Relaxed surfaces of BaPtO3 (Pbca)

Miller indices refer to the conventional cell with roughly a = 11.2 Å, b = 9.9 Å, c = 5.6 Å. A slab's termination, or an adsorbate's site, needn't be the most stable one. Unless it was free, the lattice is the bulk crystal's, which may come from another functional.

A (210) slab (24 Ba, 72 O and 24 Pt atoms), relaxed in r2SCAN:
120
Lattice="5.5892 0 0 0 22.6969 0 0 0 28.8681" pbc="T T F"
O 2.054 7.031 8.017
O 0.741 18.379 8.017
O 2.057 1.32 8.076
Ba 1.398 9.863 8.132
O 0.738 12.669 8.076
Ba 1.397 21.211 8.132
Ba 1.39 4.165 8.185
Ba 1.404 15.514 8.185
O 4.897 5.731 8.801
O 4.896 8.346 8.799
O 3.486 17.08 8.801
O 3.488 19.695 8.799
O 4.896 0.009 8.859
O 4.9 2.621 8.859
O 3.488 11.358 8.859
O 3.484 13.97 8.859
Pt 3.483 1.316 9.529
Pt 0.678 7.039 9.507
Pt 3.482 7.04 9.465
Pt 4.901 12.664 9.529
Pt 2.117 18.388 9.507
Pt 4.902 18.388 9.465
Pt 0.679 1.314 9.569
Pt 2.115 12.662 9.569
O 2.095 5.744 10.231
O 2.096 8.337 10.224
O 0.7 17.093 10.231
O 0.698 19.686 10.224
O 2.098 0.016 10.285
O 2.095 2.615 10.283
O 0.697 11.364 10.285
O 0.7 13.963 10.283
O 4.862 7.039 10.99
O 3.522 18.387 10.99
O 4.865 1.32 11.053
O 3.519 12.669 11.053
Ba 4.171 4.203 11.177
Ba 4.198 9.846 11.217
Ba 4.213 15.552 11.177
Ba 4.186 21.195 11.217
Ba 1.382 1.365 12.811
Ba 1.383 7.066 12.768
Ba 1.413 12.713 12.811
Ba 1.412 18.415 12.768
O 0.684 4.234 12.909
O 2.11 15.583 12.909
O 2.111 9.875 12.996
O 0.684 21.224 12.996
O 3.474 2.96 13.667
O 3.473 5.532 13.65
O 4.912 11.16 13.728
O 4.91 14.309 13.667
O 4.911 16.88 13.65
O 3.472 22.508 13.728
O 4.909 8.595 13.751
O 3.475 19.943 13.751
Pt 2.087 4.248 14.392
Pt 4.881 4.251 14.392
Pt 0.708 15.597 14.392
Pt 3.503 15.599 14.392
Pt 0.708 9.882 14.477
Pt 3.503 9.884 14.476
Pt 2.087 21.23 14.477
Pt 4.881 21.232 14.476
O 0.678 2.973 15.14
O 0.681 5.538 15.118
O 2.117 14.321 15.14
O 2.114 16.886 15.118
O 2.116 8.601 15.218
O 2.115 11.172 15.201
O 0.678 19.949 15.218
O 0.68 22.521 15.201
O 3.478 4.257 15.873
O 4.905 15.605 15.873
O 4.905 9.898 15.959
O 3.479 21.247 15.959
Ba 4.176 1.419 16.057
Ba 4.206 7.066 16.1
Ba 4.207 12.768 16.057
Ba 4.178 18.414 16.1
Ba 1.392 4.286 17.651
Ba 1.418 9.929 17.691
Ba 1.403 15.634 17.651
Ba 1.376 21.278 17.691
O 2.07 1.464 17.815
O 0.724 12.812 17.815
O 0.727 7.094 17.878
O 2.067 18.442 17.878
O 4.889 0.169 18.585
O 4.892 2.768 18.583
O 3.493 5.795 18.644
O 3.494 8.388 18.637
O 3.494 11.518 18.585
O 3.492 14.117 18.583
O 4.891 17.144 18.644
O 4.89 19.736 18.637
Pt 0.689 1.468 19.339
Pt 3.474 1.47 19.3
Pt 2.106 12.817 19.339
Pt 4.91 12.819 19.3
Pt 2.107 7.093 19.403
Pt 4.911 7.093 19.361
Pt 0.687 18.441 19.403
Pt 3.472 18.442 19.361
O 2.105 0.163 20.009
O 2.101 2.775 20.009
O 0.689 11.511 20.009
O 0.694 14.123 20.009
O 0.694 5.786 20.069
O 0.692 8.401 20.067
O 2.101 17.134 20.069
O 2.103 19.75 20.067
Ba 4.192 4.269 20.736
Ba 4.199 9.967 20.684
Ba 4.192 15.618 20.736
Ba 4.185 21.316 20.684
O 4.851 1.464 20.792
O 3.533 12.812 20.792
O 3.535 7.102 20.851
O 4.848 18.45 20.851

A (010) slab (16 Ba, 48 O and 16 Pt atoms), relaxed in r2SCAN:
80
Lattice="5.5892 0 0 0 11.2416 0 0 0 33.8879" pbc="T T F"
O 3.54 1.351 8.047
O 4.844 6.972 8.047
Ba 4.194 4.168 8.134
Ba 4.19 9.788 8.134
O 0.697 0.048 8.833
O 0.696 2.662 8.827
O 2.098 5.669 8.833
O 2.099 8.283 8.827
Pt 2.111 1.357 9.496
Pt 4.915 1.356 9.54
Pt 0.683 6.978 9.496
Pt 3.469 6.976 9.54
O 3.496 0.061 10.264
O 3.496 2.656 10.252
O 4.888 5.681 10.264
O 4.888 8.277 10.252
O 0.732 1.362 11.02
O 2.063 6.983 11.02
Ba 1.396 4.188 11.218
Ba 1.399 9.809 11.218
Ba 4.208 1.434 12.808
Ba 4.176 7.055 12.808
O 3.485 4.264 12.998
O 4.899 9.885 12.998
O 0.684 2.982 13.748
O 0.684 5.549 13.733
O 2.11 8.603 13.748
O 2.11 11.17 13.733
Pt 2.093 4.269 14.478
Pt 4.887 4.269 14.481
Pt 0.702 9.89 14.478
Pt 3.497 9.89 14.481
O 3.48 2.986 15.217
O 3.481 5.552 15.218
O 4.903 8.607 15.217
O 4.903 11.173 15.218
O 0.689 4.271 15.958
O 2.105 9.892 15.958
Ba 1.403 1.437 16.126
Ba 1.391 7.057 16.126
Ba 4.198 4.184 17.762
Ba 4.186 9.805 17.762
O 3.484 1.35 17.93
O 4.9 6.971 17.93
O 0.686 0.069 18.67
O 0.686 2.635 18.671
O 2.109 5.689 18.67
O 2.109 8.255 18.671
Pt 2.092 1.352 19.407
Pt 4.887 1.352 19.41
Pt 0.702 6.973 19.407
Pt 3.497 6.973 19.41
O 3.479 2.639 20.14
O 4.905 8.259 20.14
O 3.479 0.072 20.155
O 4.905 5.693 20.155
O 0.69 1.357 20.89
O 2.104 6.978 20.89
Ba 1.413 4.187 21.08
Ba 1.381 9.808 21.08
Ba 4.19 1.432 22.67
Ba 4.193 7.053 22.67
O 3.526 4.258 22.868
O 4.857 9.879 22.868
O 0.701 2.964 23.635
O 0.701 5.56 23.624
O 2.093 8.585 23.635
O 2.093 11.181 23.624
Pt 2.12 4.265 24.348
Pt 0.674 9.886 24.348
Pt 4.906 4.264 24.392
Pt 3.478 9.885 24.392
O 3.491 2.959 25.061
O 3.492 5.573 25.055
O 4.893 8.579 25.061
O 4.892 11.194 25.055
Ba 1.399 1.453 25.754
O 0.745 4.27 25.841
Ba 1.396 7.074 25.754
O 2.049 9.89 25.841

A (021) slab (24 Ba, 72 O and 24 Pt atoms), relaxed in r2SCAN:
120
Lattice="11.2416 0 0 0 14.9047 0 0 0 26.6985" pbc="T T F"
O 5.68 0.711 8.142
O 11.183 8.164 8.142
O 3.002 0.657 8.235
O 2.619 8.109 8.235
Pt 4.339 1.983 8.461
Pt 1.282 9.435 8.461
O 3.005 3.584 8.722
O 2.616 11.037 8.722
O 9.703 1.264 8.775
O 5.621 3.611 8.788
O 7.159 8.717 8.775
O 0 11.064 8.788
Pt 10.061 3.025 9.102
O 9.8 5.025 9.065
Ba 1.4 5.991 9.117
Pt 6.802 10.477 9.102
O 7.062 12.477 9.065
Ba 4.221 13.443 9.117
Ba 7.068 5.818 9.404
Ba 9.794 13.27 9.404
O 4.313 6.285 9.901
O 1.308 13.738 9.901
Ba 1.518 1.612 10.079
Ba 7.149 1.723 10.099
Pt 4.264 4.257 10.121
Ba 4.103 9.064 10.079
Ba 9.713 9.175 10.099
Pt 1.357 11.71 10.121
O 4.242 2.286 10.412
O 1.379 9.738 10.412
O 11.05 3.73 10.647
O 5.812 11.182 10.647
O 8.327 4.009 11.127
Pt 9.836 5.257 11.058
O 8.535 11.461 11.127
Pt 7.026 12.709 11.058
O 11.226 6.796 11.34
O 5.636 14.248 11.34
O 8.641 6.852 11.414
O 8.221 14.305 11.414
O 5.534 4.848 11.597
O 2.958 4.89 11.554
O 0.087 12.3 11.597
O 2.662 12.342 11.554
Pt 4.287 6.383 11.936
Pt 1.334 13.835 11.936
O 0.01 0.44 12.325
O 5.61 7.893 12.325
O 2.583 0.491 12.364
O 3.038 7.944 12.364
O 6.916 1.959 12.734
O 9.946 9.411 12.734
Pt 9.972 7.394 12.868
Pt 6.891 14.846 12.868
Ba 9.76 2.598 13.119
O 9.943 5.382 13.086
Ba 7.102 10.05 13.119
O 6.92 12.835 13.086
Ba 4.087 2.75 13.196
Ba 1.534 10.203 13.196
Ba 7.155 5.633 13.503
Ba 9.708 13.086 13.503
O 1.299 3.001 13.612
Ba 1.481 5.786 13.58
O 4.322 10.454 13.612
Ba 4.14 13.238 13.58
Pt 1.27 0.99 13.831
Pt 4.351 8.442 13.831
O 4.325 6.425 13.964
O 1.296 13.877 13.964
O 8.203 0.44 14.334
O 8.659 7.892 14.334
O 5.631 0.491 14.373
O 11.231 7.943 14.373
Pt 6.955 2.001 14.762
Pt 9.907 9.453 14.762
O 5.708 3.536 15.101
O 8.283 3.494 15.144
O 8.579 10.946 15.144
O 11.154 10.988 15.101
O 2.6 1.531 15.285
O 3.02 8.984 15.285
O 0.015 1.588 15.359
O 5.605 9.04 15.359
Pt 1.406 3.127 15.64
O 2.915 4.375 15.571
Pt 4.215 10.579 15.64
O 2.706 11.827 15.571
O 0.191 4.654 16.052
O 5.43 12.106 16.052
O 7 6.098 16.287
O 9.863 13.55 16.287
Pt 6.978 4.126 16.578
Ba 4.093 6.661 16.6
Ba 9.724 6.772 16.62
Pt 9.884 11.579 16.578
Ba 1.528 14.113 16.6
Ba 7.139 14.224 16.62
O 6.929 2.099 16.797
O 9.934 9.551 16.797
Ba 4.173 2.566 17.294
Ba 1.447 10.018 17.294
Ba 9.842 2.393 17.581
O 1.442 3.359 17.633
Pt 1.181 5.359 17.596
Ba 7.021 9.845 17.581
O 4.179 10.811 17.633
Pt 4.44 12.811 17.596
O 5.621 4.772 17.911
O 1.538 7.119 17.924
O 0 12.225 17.911
O 4.083 14.572 17.924
O 8.237 4.799 17.976
O 8.625 12.252 17.976
Pt 6.902 6.401 18.238
Pt 9.96 13.853 18.238
O 8.623 0.275 18.463
O 8.24 7.727 18.463
O 0.059 0.22 18.557
O 5.562 7.672 18.557

A (211) slab (24 Ba, 72 O and 24 Pt atoms), relaxed in r2SCAN:
120
Lattice="11.3328 0 0 5.513 14.8639 0 0 0 26.7066" pbc="T T F"
O 3.449 0.171 8.062
O 11.544 12.824 8.085
O 1.421 1.908 8.304
O 13.518 11.033 8.277
Pt 1.627 0.021 8.469
Pt 11.649 10.998 8.471
O 9.275 4.237 8.744
O 9.589 10.667 8.719
O 11.538 8.935 8.81
O 7.128 12.805 8.775
O 16.458 14.457 8.806
O 5.106 7.947 8.908
O 6.927 1.321 8.993
Pt 7.916 3.046 9.036
O 2.465 5.159 9.114
Pt 4.016 6.473 9.148
Ba 3.797 2.506 9.206
Ba 13.891 13.557 9.152
Ba 6.929 10.162 9.337
Ba 11.234 6.353 9.407
Ba 9.65 13.222 9.85
O 8.724 7.826 9.873
O 4.499 11.542 10.009
Ba 10.918 2.059 10.124
Pt 10.082 9.35 10.127
Ba 6.902 5.832 10.171
Ba 13.989 9.363 10.234
Pt 5.749 13.136 10.185
O 11.403 10.797 10.425
O 6.972 14.703 10.42
O 6.708 3.099 10.586
O 4.252 5.336 10.734
Pt 6.709 1.123 10.961
O 8.64 1.167 11.132
Pt 2.315 5.015 11.109
O 13.361 6.954 11.104
O 4.647 0.839 11.216
O 12.106 14.003 11.301
O 2.343 2.951 11.423
O 11.691 4.59 11.437
O 8.662 9.766 11.544
O 10.597 8.058 11.609
O 6.395 11.848 11.642
O 15.746 13.484 11.665
Pt 8.634 7.782 11.923
Pt 4.432 11.514 12.051
O 8.614 5.774 12.315
O 6.646 7.452 12.307
O 4.4 9.516 12.497
O 13.794 11.194 12.46
O 9.382 12.889 12.615
Pt 10.706 14.42 12.735
O 11.025 1.785 12.764
Pt 12.329 3.327 12.911
O 6.511 1.063 12.974
Ba 6.855 14.311 13.089
Ba 8.325 3.096 13.154
O 2.28 4.871 13.153
Ba 4.048 6.919 13.249
Ba 11.163 10.473 13.232
Ba 4.222 2.624 13.458
Ba 13.952 13.934 13.475
O 5.99 4.672 13.553
Ba 11.278 6.447 13.553
Ba 6.928 10.096 13.618
O 13.091 8.48 13.733
Pt 7.273 6.216 13.796
O 8.577 7.758 13.942
Pt 14.41 9.987 13.971
O 4.401 11.518 14.091
O 3.87 0.026 14.21
O 11.321 13.213 14.247
O 1.624 2.091 14.4
O 10.988 3.769 14.392
Pt 9.351 12.893 14.656
Pt 10.968 1.761 14.784
O 9.369 10.923 15.042
O 9.005 1.485 15.097
O 7.388 12.559 15.064
O 16.453 14.641 15.162
O 7.911 4.953 15.27
O 5.926 6.592 15.284
O 13.009 10.404 15.405
O 3.622 8.704 15.49
O 6.241 2.588 15.603
Pt 5.955 4.528 15.597
O 10.963 8.376 15.574
Pt 12.893 8.42 15.746
O 4.018 4.207 15.972
O 12.894 6.444 16.121
O 6.81 9.704 16.287
O 13.712 13.609 16.282
Ba 5.613 0.18 16.473
Ba 12.7 3.711 16.536
Pt 8.034 11.271 16.522
Pt 9.52 0.193 16.58
Ba 8.685 7.483 16.583
O 9.284 12.864 16.697
O 10.879 1.717 16.834
Ba 15.466 11.185 16.857
Ba 8.368 3.19 17.299
Ba 6.853 14.244 17.37
Ba 4.473 7.037 17.501
Pt 4.253 3.07 17.559
O 5.805 4.384 17.592
Ba 11.225 10.85 17.554
Pt 11.686 6.497 17.671
O 12.675 8.221 17.713
O 3.164 1.596 17.799
O 8.065 0.608 17.896
O 8.657 9.949 17.9
O 6.655 11.602 17.932
O 10.328 5.306 17.963
O 15.526 13.74 17.988
Pt 6.642 9.522 18.237
Pt 13.466 13.409 18.236
O 6.848 7.635 18.403
O 11.598 13.374 18.43
O 4.821 9.372 18.645
O 13.571 11.583 18.622
